Relaxed structures: I4/mcm Hf2Ge(211) on P2/c MgWO4(010)

2 cells of Hf2Ge(211) on 4 of MgWO4(010), with [11-3] along [100]; the film is strained by +1.8% and +1.4% in the plane and −0.7% along its normal. The learned potential PET-MAD placed the film on the substrate, for up to three pairs of terminations. DFT then relaxed up to 6 Å on each side of the interface, with the rest of the substrate held and the rest of the film rigid, and the same atoms of each slab alone.

The interface (20 Ge, 40 Hf, 32 Mg, 128 O and 32 W atoms), relaxed in r2SCAN+rVV10:
252
Lattice="-9.316 0 0 4.583 -9.815 0 0 0 48" pbc="T T F"
O -5.924 -7.019 6.845
O -1.266 -7.019 6.845
O -3.498 -5.237 6.841
O 1.16 -5.237 6.841
O -5.886 -2.111 6.845
O -1.228 -2.111 6.845
O -8.118 -0.33 6.841
O -3.46 -0.33 6.841
Mg -4.73 -8.581 7.39
Mg -0.072 -8.581 7.39
Mg -4.693 -3.673 7.39
Mg -0.035 -3.673 7.39
W -2.384 -6.129 7.904
W 2.274 -6.129 7.904
W -7.005 -1.221 7.904
W -2.347 -1.221 7.904
O -1.38 -9.541 8.424
O 3.278 -9.541 8.424
O -3.421 -7.622 8.425
O 1.237 -7.622 8.425
O -6 -4.634 8.424
O -1.342 -4.634 8.424
O -8.042 -2.715 8.425
O -3.384 -2.715 8.425
O -1.362 -7.076 9.608
O 3.296 -7.076 9.608
O -3.396 -5.185 9.604
O 1.262 -5.185 9.604
O -5.982 -2.169 9.608
O -1.324 -2.169 9.608
O -8.016 -0.278 9.604
O -3.358 -0.278 9.604
W -2.394 -8.585 10.075
W 2.264 -8.585 10.075
W -7.015 -3.678 10.075
W -2.357 -3.678 10.075
Mg -4.705 -6.133 10.867
Mg -0.047 -6.133 10.867
Mg -4.667 -1.226 10.867
Mg -0.009 -1.226 10.867
O -1.207 -9.339 11.177
O 3.451 -9.339 11.177
O -3.587 -7.837 11.175
O 1.071 -7.837 11.175
O -5.828 -4.432 11.177
O -1.17 -4.432 11.177
O -3.549 -2.929 11.175
O 1.109 -2.929 11.175
O -5.837 -6.88 12.536
O -1.179 -6.88 12.536
O -3.573 -5.389 12.536
O 1.085 -5.389 12.536
O -5.8 -1.972 12.536
O -1.142 -1.972 12.536
O -8.193 -0.482 12.536
O -3.535 -0.482 12.536
Mg -4.724 -8.588 12.813
Mg -0.066 -8.588 12.813
Mg -4.686 -3.681 12.813
Mg -0.028 -3.681 12.813
W -2.376 -6.134 13.645
W 2.282 -6.134 13.645
W -6.996 -1.227 13.645
W -2.338 -1.227 13.645
O -1.388 -9.497 14.072
O 3.27 -9.497 14.072
O -3.401 -7.679 14.072
O 1.256 -7.679 14.072
O -6.008 -4.59 14.072
O -1.35 -4.59 14.072
O -3.364 -2.771 14.072
O 1.294 -2.771 14.072
O -1.369 -7.044 15.283
O 3.289 -7.044 15.283
O -3.383 -5.225 15.283
O 1.275 -5.225 15.283
O -5.99 -2.136 15.283
O -1.332 -2.136 15.283
O -8.003 -0.318 15.283
O -3.345 -0.318 15.283
W -2.395 -8.588 15.71
W 2.263 -8.588 15.71
W -7.015 -3.681 15.71
W -2.357 -3.681 15.71
Mg -4.705 -6.134 16.542
Mg -0.047 -6.134 16.542
Mg -4.667 -1.227 16.542
Mg -0.009 -1.227 16.542
O -1.198 -9.333 16.82
O 3.46 -9.333 16.82
O -3.591 -7.843 16.82
O 1.067 -7.843 16.82
O -5.819 -4.426 16.82
O -1.161 -4.426 16.82
O -3.554 -2.935 16.82
O 1.104 -2.935 16.82
O -5.837 -6.88 18.187
O -1.179 -6.88 18.187
O -3.573 -5.389 18.187
O 1.085 -5.389 18.187
O -5.8 -1.972 18.187
O -1.142 -1.972 18.187
O -8.193 -0.482 18.187
O -3.535 -0.482 18.187
Mg -4.724 -8.588 18.464
Mg -0.066 -8.588 18.464
Mg -4.686 -3.681 18.464
Mg -0.028 -3.681 18.464
W -2.376 -6.134 19.296
W 2.282 -6.134 19.296
W -6.996 -1.227 19.296
W -2.338 -1.227 19.296
O -1.388 -9.497 19.724
O 3.27 -9.497 19.724
O -3.401 -7.679 19.724
O 1.256 -7.679 19.724
O -6.008 -4.59 19.724
O -1.35 -4.59 19.724
O -3.364 -2.771 19.724
O 1.294 -2.771 19.724
O -1.369 -7.044 20.934
O 3.289 -7.044 20.934
O -3.383 -5.225 20.934
O 1.275 -5.225 20.934
O -5.99 -2.136 20.934
O -1.332 -2.136 20.934
O -8.003 -0.318 20.934
O -3.345 -0.318 20.934
W -2.395 -8.588 21.362
W 2.263 -8.588 21.362
W -7.015 -3.681 21.362
W -2.357 -3.681 21.362
Mg -4.705 -6.134 22.194
Mg -0.047 -6.134 22.194
Mg -4.667 -1.227 22.194
Mg -0.009 -1.227 22.194
O -1.198 -9.333 22.471
O 3.46 -9.333 22.471
O -3.591 -7.843 22.471
O 1.067 -7.843 22.471
O -5.819 -4.426 22.471
O -1.161 -4.426 22.471
O -3.554 -2.935 22.471
O 1.104 -2.935 22.471
O -5.812 -6.897 23.806
O 1.08 -5.396 23.79
O -5.792 -1.949 23.827
O -8.196 -0.446 23.822
O -1.2 -6.903 23.882
O -3.51 -5.335 23.9
O -1.147 -1.983 23.898
O -3.508 -0.492 23.867
Mg -0.071 -8.611 24.086
Mg -4.685 -3.655 24.121
Mg -0.064 -3.696 24.122
Mg -4.71 -8.579 24.172
W 2.253 -6.185 24.886
W -7.01 -1.201 24.938
W -2.353 -6.133 25.005
W -2.352 -1.245 24.998
O 1.232 -7.709 25.344
O 1.246 -2.743 25.338
O -1.319 -9.5 25.412
O -5.991 -4.639 25.357
O -3.341 -2.794 25.424
O 3.299 -9.559 25.457
O -3.473 -7.538 25.505
O -1.283 -4.637 25.55
O 3.284 -7.112 26.504
O 1.334 -5.345 26.479
O -5.947 -2.214 26.471
O -7.821 -0.392 26.592
O -3.436 -0.273 26.622
O -1.274 -7.094 26.71
O -3.356 -5.197 26.764
O -1.456 -2.087 26.816
W -7.007 -3.73 26.865
W 2.184 -8.567 26.992
W -1.994 -8.768 27.196
W -2.562 -3.57 27.196
Mg -4.328 -6.801 27.329
Mg -0.389 -5.361 27.334
Mg -4.825 -1.199 27.726
Mg 0.074 -1.136 27.709
O 0.808 -3.298 27.944
O 3.39 -9.371 28.177
O -3.511 -8.379 28.234
O -6.016 -4.19 28.251
O 1.303 -7.717 28.4
O -3.818 -2.765 28.528
O -1.151 -8.505 29.051
O -1.629 -3.699 29.119
Ge -6.939 -1.429 29.823
Ge -4.653 -6.236 29.901
Hf 2.738 -8.503 30.008
Hf -0.019 -7.064 29.994
Hf 0.454 -3.568 30.024
Hf -5.29 -3.509 30.12
Hf -2.524 -2.002 30.054
Hf -3.016 -8.379 30.253
Hf -2.325 -4.981 30.689
Ge -0.024 -0.846 30.821
Hf -4.77 -0.006 30.812
Ge 2.304 -5.691 30.854
Ge -0.041 -5.337 32.221
Ge -2.349 -0.405 32.243
Hf -7.066 -1.281 32.536
Hf -4.764 -6.205 32.564
Hf -3.964 -2.733 32.733
Hf -1.65 -7.633 32.788
Hf 1.535 -7.573 32.917
Hf -0.76 -2.676 32.902
Hf -4.729 -9.039 33.227
Hf -7.002 -4.125 33.217
Ge -2.361 -4.972 33.483
Ge -4.652 -0.068 33.529
Ge -2.387 -9.48 34.771
Ge -4.678 -4.572 34.771
Hf -0.027 -5.443 35.023
Hf -2.318 -0.536 35.023
Hf 3.045 -6.864 35.321
Hf 0.753 -1.956 35.321
Hf -3.094 -6.826 35.497
Hf -5.385 -1.918 35.497
Hf -0.033 -8.256 35.796
Hf -2.324 -3.348 35.796
Ge -4.692 -9.12 36.045
Ge -6.984 -4.213 36.045
Ge 2.315 -8.73 37.299
Ge 0.023 -3.822 37.299
Hf -2.36 -9.584 37.618
Hf -4.651 -4.677 37.618
Hf -1.573 -6.131 37.905
Hf -3.865 -1.224 37.905
Hf 1.595 -6.075 38.032
Hf -0.697 -1.167 38.032
Hf -4.632 -7.485 38.346
Hf -6.924 -2.577 38.346
Ge 0.011 -8.382 38.56
Ge -2.28 -3.474 38.56
Hf 2.388 -8.816 40.081
Ge -2.35 -7.992 40.066
Hf 0.097 -3.909 40.081
Ge -4.641 -3.084 40.066
Hf -6.243 -5.349 40.394
Hf -8.534 -0.442 40.394
Hf -2.967 -5.338 40.481
Hf -5.259 -0.43 40.481
Hf 0.117 -6.761 40.742
Hf -2.174 -1.854 40.742
Ge -4.708 -7.519 41.219
Ge -7 -2.612 41.219

The strained slab of I4/mcm Hf2Ge(211) alone (20 Ge and 40 Hf atoms), relaxed in r2SCAN+rVV10:
60
Lattice="-9.316 0 0 4.583 -9.815 0 0 0 25.6" pbc="T T F"
Ge -4.524 -6.228 6.986
Ge -6.815 -1.32 6.986
Hf -0.142 -6.993 7.483
Hf -2.434 -2.085 7.483
Hf 2.968 -8.405 7.71
Hf 0.676 -3.498 7.71
Hf -3.105 -8.383 7.834
Hf -5.396 -3.476 7.834
Ge 2.354 -5.743 8.125
Hf -2.355 -4.949 8.123
Ge 0.062 -0.835 8.125
Hf -4.646 -0.042 8.123
Ge 0.007 -5.363 9.645
Ge -2.285 -0.456 9.645
Hf -4.688 -6.247 9.862
Hf -6.98 -1.339 9.862
Hf -1.592 -7.667 10.19
Hf -3.883 -2.759 10.19
Hf 1.56 -7.606 10.304
Hf -0.731 -2.698 10.304
Hf -4.665 -9.055 10.593
Hf -6.956 -4.147 10.593
Ge -2.31 -5.013 10.903
Ge -4.602 -0.105 10.903
Ge -2.335 -9.526 12.162
Ge -4.627 -4.619 12.162
Hf 0.025 -5.49 12.414
Hf -2.267 -0.582 12.414
Hf 3.096 -6.91 12.712
Hf 0.805 -2.002 12.712
Hf -3.042 -6.872 12.888
Hf -5.334 -1.964 12.888
Hf 0.018 -8.302 13.187
Hf -2.273 -3.394 13.187
Ge -4.641 -9.167 13.436
Ge -6.932 -4.259 13.436
Ge 2.366 -8.776 14.69
Ge 0.075 -3.869 14.69
Hf -2.308 -9.63 15.009
Hf -4.6 -4.723 15.009
Hf -1.522 -6.178 15.296
Hf -3.814 -1.27 15.296
Hf 1.646 -6.121 15.423
Hf -0.645 -1.214 15.423
Hf -4.581 -7.531 15.737
Hf -6.872 -2.623 15.737
Ge 0.063 -8.428 15.951
Ge -2.229 -3.521 15.951
Hf 2.44 -8.862 17.472
Ge -2.299 -8.038 17.457
Hf 0.148 -3.955 17.472
Ge -4.59 -3.13 17.457
Hf -6.191 -5.396 17.784
Hf -8.483 -0.488 17.784
Hf -2.916 -5.384 17.872
Hf -5.207 -0.477 17.872
Hf 0.168 -6.808 18.133
Hf -2.123 -1.9 18.133
Ge -4.657 -7.565 18.61
Ge -6.949 -2.658 18.61
